Relaxed structures from a DFT study of the reaction SiH4(g) + H* → SiH3* + H2(g) (exchange with a surface group; the molecule's H atom bonds to the surface group's H atom, and the rest of the molecule stays on the surface) at a surface N adatom on H-covered AlN(0001)-2×2 with N adatoms

They can include metastable forms and reference structures, such as a clean host or a free molecule. Learned potentials proposed many of the starting structures, and made any amorphous part.

A slab (Al48B3F9H19N51Si), relaxed in r2SCAN+rVV10 with the first 45 atoms held:
131
Lattice="10.7519 0 0 -5.3759 9.3114 0 0 0 27.5" pbc="T T F"
F 3.006 1.156 6
F 8.248 2.026 6
F -0.502 3.026 6
F -2.37 4.259 6
F 2.872 5.129 6
F 4.874 6.13 6
F 3.006 7.363 6
F -2.504 8.233 6
F -0.502 9.234 6
B 3.584 0 6.457
B -1.792 3.104 6.457
B 3.584 6.208 6.457
H 8.96 0 6.987
H 0.896 1.552 6.987
H 6.272 1.552 6.987
H 3.584 3.104 6.987
H 0.896 4.656 6.987
H 6.272 4.656 6.987
H -1.792 6.208 6.987
H -4.48 7.76 6.987
H 0.896 7.76 6.987
N 3.584 0 7.997
N 8.96 0 7.997
N 0.896 1.552 7.997
N 6.272 1.552 7.997
N -1.792 3.104 7.997
N 3.584 3.104 7.997
N 0.896 4.656 7.997
N 6.272 4.656 7.997
N -1.792 6.208 7.997
N 3.584 6.208 7.997
N -4.48 7.76 7.997
N 0.896 7.76 7.997
Al 1.792 0 8.585
Al 7.168 0 8.585
Al -0.896 1.552 8.585
Al 4.48 1.552 8.585
Al 1.792 3.104 8.585
Al 7.168 3.104 8.585
Al -0.896 4.656 8.585
Al 4.48 4.656 8.585
Al -3.584 6.208 8.585
Al 1.792 6.208 8.585
Al -0.896 7.76 8.585
Al 4.48 7.76 8.585
N 7.172 0.006 10.466
N 9.853 1.545 10.474
N 4.484 1.559 10.463
N 1.796 3.11 10.467
N 7.164 3.097 10.474
N 4.476 4.649 10.474
N -0.892 4.663 10.463
N -3.58 6.214 10.466
N 1.788 6.201 10.474
N -0.9 7.753 10.474
N 4.484 7.767 10.463
N -3.588 9.305 10.474
Al 3.59 0.012 11.083
Al 0.896 1.551 11.066
Al 6.257 1.553 11.103
Al -1.785 3.115 11.083
Al 3.592 3.093 11.104
Al 0.882 4.657 11.104
Al 6.271 4.655 11.065
Al -1.784 6.196 11.103
Al 3.591 6.219 11.084
Al 0.896 7.758 11.066
Al 6.258 7.761 11.103
Al 3.592 9.3 11.103
N 0.898 1.555 12.918
N 6.273 4.658 12.917
N 0.898 7.762 12.917
N 3.597 0.025 12.98
N 6.247 1.55 12.991
N -1.777 3.128 12.98
N 3.596 3.082 12.993
N 0.871 4.655 12.993
N -1.781 6.185 12.991
N 3.598 6.232 12.981
N 6.248 7.759 12.991
N 3.596 9.29 12.991
Al 1.788 0.013 13.542
Al -0.883 1.555 13.541
Al 7.164 3.116 13.538
Al 4.494 4.659 13.541
Al 1.788 6.221 13.542
Al 7.161 6.196 13.55
Al -0.883 7.762 13.538
Al 1.786 9.3 13.549
Al 1.785 3.092 13.551
Al 4.48 1.551 13.712
Al -0.896 4.655 13.712
Al 4.48 7.76 13.714
N 1.777 0.032 15.385
N -0.861 1.555 15.385
N 1.775 3.074 15.396
N 7.154 3.133 15.379
N 4.517 4.659 15.385
N 1.777 6.241 15.385
N 7.15 6.176 15.393
N -0.863 7.762 15.379
N 1.774 9.28 15.393
N 4.482 1.555 15.836
N -0.894 4.659 15.835
N 4.482 7.763 15.816
Al 0.895 1.55 16.019
Al 6.274 4.65 16.017
Al 0.891 7.759 16.017
Al 8.868 0.163 16.148
Al 6.46 1.556 16.148
Al 8.867 2.946 16.146
Al 3.495 3.269 16.149
Al 1.084 4.661 16.149
Al 3.495 6.053 16.142
Al -1.883 6.372 16.147
Al -4.293 7.762 16.149
Al -1.882 9.152 16.146
N 8.066 1.561 17.332
N 2.694 4.666 17.337
N -2.681 7.765 17.332
H 6.28 4.617 17.646
H 0.86 7.746 17.646
H 0.884 1.526 17.652
H 8.07 1.557 18.344
H 2.691 4.66 18.35
H -2.685 7.766 18.345
H 5.452 7.025 18.805
H 3.359 8.236 18.83
Si 4.38 7.569 19.677
H 3.746 6.457 20.423
H 4.961 8.552 20.62

A slab (Al48B3F9H19N51Si), relaxed in r2SCAN+rVV10 with the first 45 atoms held:
131
Lattice="10.7519 0 0 -5.3759 9.3114 0 0 0 27.5" pbc="T T F"
F 3.006 1.156 6
F 8.248 2.026 6
F -0.502 3.026 6
F -2.37 4.259 6
F 2.872 5.129 6
F 4.874 6.13 6
F 3.006 7.363 6
F -2.504 8.233 6
F -0.502 9.234 6
B 3.584 0 6.457
B -1.792 3.104 6.457
B 3.584 6.208 6.457
H 8.96 0 6.987
H 0.896 1.552 6.987
H 6.272 1.552 6.987
H 3.584 3.104 6.987
H 0.896 4.656 6.987
H 6.272 4.656 6.987
H -1.792 6.208 6.987
H -4.48 7.76 6.987
H 0.896 7.76 6.987
N 3.584 0 7.997
N 8.96 0 7.997
N 0.896 1.552 7.997
N 6.272 1.552 7.997
N -1.792 3.104 7.997
N 3.584 3.104 7.997
N 0.896 4.656 7.997
N 6.272 4.656 7.997
N -1.792 6.208 7.997
N 3.584 6.208 7.997
N -4.48 7.76 7.997
N 0.896 7.76 7.997
Al 1.792 0 8.585
Al 7.168 0 8.585
Al -0.896 1.552 8.585
Al 4.48 1.552 8.585
Al 1.792 3.104 8.585
Al 7.168 3.104 8.585
Al -0.896 4.656 8.585
Al 4.48 4.656 8.585
Al -3.584 6.208 8.585
Al 1.792 6.208 8.585
Al -0.896 7.76 8.585
Al 4.48 7.76 8.585
N 7.172 0.007 10.467
N 9.852 1.546 10.474
N 4.484 1.559 10.463
N 1.796 3.11 10.467
N 7.164 3.097 10.474
N 4.477 4.649 10.474
N -0.892 4.662 10.463
N -3.58 6.214 10.467
N 1.789 6.201 10.474
N -0.899 7.753 10.473
N 4.483 7.766 10.463
N -3.588 9.305 10.473
Al 3.591 0.012 11.083
Al 0.896 1.551 11.066
Al 6.257 1.554 11.104
Al -1.786 3.115 11.085
Al 3.593 3.092 11.104
Al 0.882 4.657 11.103
Al 6.271 4.654 11.067
Al -1.782 6.196 11.102
Al 3.591 6.219 11.085
Al 0.896 7.758 11.066
Al 6.257 7.762 11.102
Al 3.592 9.3 11.104
N 0.898 1.555 12.917
N 6.273 4.658 12.919
N 0.898 7.762 12.917
N 3.597 0.023 12.98
N 6.247 1.552 12.993
N -1.78 3.128 12.983
N 3.597 3.082 12.993
N 0.871 4.655 12.992
N -1.778 6.186 12.989
N 3.599 6.23 12.983
N 6.246 7.761 12.989
N 3.596 9.289 12.992
Al 1.788 0.013 13.541
Al -0.882 1.555 13.542
Al 1.786 3.093 13.549
Al 7.162 3.116 13.546
Al 4.494 4.657 13.546
Al 1.788 6.221 13.542
Al 7.163 6.199 13.541
Al -0.882 7.762 13.541
Al 1.785 9.301 13.549
Al 4.479 1.55 13.716
Al -0.896 4.655 13.712
Al 4.48 7.759 13.712
N 1.776 0.032 15.384
N -0.86 1.555 15.384
N 1.776 3.074 15.391
N 7.15 3.137 15.392
N 4.518 4.657 15.392
N 1.777 6.24 15.384
N 7.155 6.184 15.379
N -0.859 7.761 15.384
N 1.775 9.283 15.391
N 4.479 1.55 15.821
N -0.895 4.657 15.834
N 4.481 7.761 15.834
Al 0.897 1.552 16.018
Al 6.279 4.667 16.01
Al 0.897 7.759 16.018
Al 8.869 0.163 16.147
Al 8.869 2.944 16.15
Al 1.083 4.659 16.146
Al 3.491 6.049 16.149
Al -1.884 6.371 16.146
Al -4.292 7.762 16.145
Al -1.884 9.151 16.145
Al 6.456 1.553 16.153
Al 3.493 3.264 16.153
N 8.068 1.553 17.335
N 2.687 4.66 17.334
N -2.688 7.76 17.332
H 0.903 1.55 17.649
H 6.308 4.72 17.639
H 0.897 7.747 17.648
H 8.075 1.551 18.348
H 2.681 4.665 18.347
H -2.691 7.754 18.345
H 5.027 2.488 18.564
Si 5.41 3.156 19.837
H 6.882 3.271 19.923
H 4.77 4.488 19.92
H 4.918 2.307 20.952

A slab (Al48B3F9H17N51Si), relaxed in r2SCAN+rVV10 with the first 45 atoms held:
129
Lattice="10.7519 0 0 -5.3759 9.3114 0 0 0 27.5" pbc="T T F"
F 3.006 1.156 6
F 8.248 2.026 6
F -0.502 3.026 6
F -2.37 4.259 6
F 2.872 5.129 6
F 4.874 6.13 6
F 3.006 7.363 6
F -2.504 8.233 6
F -0.502 9.234 6
B 3.584 0 6.457
B -1.792 3.104 6.457
B 3.584 6.208 6.457
H 8.96 0 6.987
H 0.896 1.552 6.987
H 6.272 1.552 6.987
H 3.584 3.104 6.987
H 0.896 4.656 6.987
H 6.272 4.656 6.987
H -1.792 6.208 6.987
H -4.48 7.76 6.987
H 0.896 7.76 6.987
N 3.584 0 7.997
N 8.96 0 7.997
N 0.896 1.552 7.997
N 6.272 1.552 7.997
N -1.792 3.104 7.997
N 3.584 3.104 7.997
N 0.896 4.656 7.997
N 6.272 4.656 7.997
N -1.792 6.208 7.997
N 3.584 6.208 7.997
N -4.48 7.76 7.997
N 0.896 7.76 7.997
Al 1.792 0 8.585
Al 7.168 0 8.585
Al -0.896 1.552 8.585
Al 4.48 1.552 8.585
Al 1.792 3.104 8.585
Al 7.168 3.104 8.585
Al -0.896 4.656 8.585
Al 4.48 4.656 8.585
Al -3.584 6.208 8.585
Al 1.792 6.208 8.585
Al -0.896 7.76 8.585
Al 4.48 7.76 8.585
N 7.172 0.007 10.466
N 9.853 1.544 10.481
N 4.485 1.559 10.46
N 1.794 3.108 10.473
N 7.164 3.097 10.472
N -0.893 4.664 10.46
N 4.477 4.651 10.47
N -3.58 6.214 10.466
N 1.789 6.202 10.47
N -0.9 7.753 10.472
N 4.483 7.765 10.462
N -3.589 9.305 10.481
Al 3.595 0.012 11.081
Al 0.895 1.549 11.075
Al 6.257 1.554 11.104
Al -1.787 3.12 11.081
Al 3.6 3.095 11.1
Al 0.88 4.665 11.1
Al 6.27 4.655 11.065
Al -1.783 6.196 11.104
Al 3.59 6.217 11.089
Al 0.896 7.758 11.065
Al 6.253 7.755 11.103
Al 3.59 9.294 11.102
N 0.894 1.548 12.947
N 6.275 4.658 12.913
N 0.897 7.764 12.913
N 3.603 0.025 12.979
N 6.244 1.553 12.99
N -1.779 3.132 12.979
N 3.607 3.088 12.982
N 0.871 4.667 12.982
N -1.777 6.184 12.99
N 3.596 6.229 12.982
N 6.241 7.75 12.992
N 3.591 9.28 12.992
Al 9.835 1.552 13.514
Al 1.804 3.124 13.512
Al 7.158 3.119 13.539
Al 7.165 6.19 13.547
Al -0.878 7.759 13.539
Al -3.574 9.293 13.514
Al 1.778 9.299 13.547
Al 4.499 4.665 13.56
Al 1.79 6.229 13.561
Al 4.479 1.56 13.729
Al -0.888 4.659 13.73
Al 4.471 7.744 13.74
N 1.774 3.072 15.35
N 1.782 0.012 15.383
N -0.88 1.55 15.383
N 7.157 3.13 15.379
N 4.549 4.664 15.392
N 7.161 6.182 15.386
N 1.765 6.272 15.392
N -0.867 7.763 15.379
N 1.773 9.293 15.386
Al 0.898 1.556 15.676
N 4.478 1.553 15.832
N -0.894 4.654 15.831
N 4.484 7.766 15.847
Al 6.288 4.657 16.025
Al 0.889 7.774 16.025
Al 6.454 1.557 16.141
Al -1.878 6.368 16.141
Al 8.856 0.14 16.153
Al 8.859 2.965 16.151
Al 3.476 3.323 16.204
Al 1.14 4.672 16.205
Al 3.449 5.973 16.243
Al -4.307 7.739 16.154
Al -1.862 9.155 16.151
N 8.094 1.557 17.337
N 2.661 4.608 17.314
N -2.699 7.788 17.337
H 6.39 4.65 17.65
H 0.831 7.858 17.65
H 0.944 1.632 17.659
H 8.04 1.556 18.349
H -2.672 7.741 18.349
Si 1.218 2.106 19.072
H 2.678 2.138 19.257
H 0.515 3.386 19.257
H 0.597 1.029 19.884
